Relaxed structures: P-3m1 ZrTe2(0001) on R3m InSe(0001)

1 cell of ZrTe2(0001) on 1 of InSe(0001), with [2-1-10] along [1-210]; the film is strained by +0.8% and +0.8% in the plane and −1.0% along its normal. The learned potential PET-MAD placed the film on the substrate, for up to three pairs of terminations. DFT then relaxed up to 6 Å on each side of the interface, with the rest of the substrate held and the rest of the film rigid, and the same atoms of each slab alone.

The interface (6 In, 6 Se, 4 Te and 2 Zr atoms), relaxed in r2SCAN+rVV10:
18
Lattice="4.022 0 0 -2.011 3.4832 0 0 0 50.4" pbc="T T F"
Se 0.005 0.006 7.433
In 0.005 2.328 8.706
In 0 2.322 11.502
Se 0 0 12.772
Se 0 2.322 15.876
In 2.011 1.161 17.146
In 2.011 1.161 19.934
Se 0 2.322 21.205
Se 2.011 1.161 24.309
In 4.021 0.001 25.578
In 2.011 3.474 28.368
Se 2.011 1.152 29.633
Te 0.003 2.312 32.718
Zr 2.016 3.471 34.468
Te 2.016 1.151 36.22
Te 0.014 2.325 39.467
Zr -1.999 3.474 41.214
Te 2.029 1.162 42.967

The strained slab of P-3m1 ZrTe2(0001) alone (4 Te and 2 Zr atoms), relaxed in r2SCAN+rVV10:
6
Lattice="4.022 0 0 -2.011 3.4832 0 0 0 24" pbc="T T F"
Te 0.001 2.322 6.875
Zr 2.012 3.477 8.627
Te 2.016 1.162 10.374
Te 0.014 2.325 13.625
Zr -1.999 3.474 15.372
Te 2.029 1.162 17.125
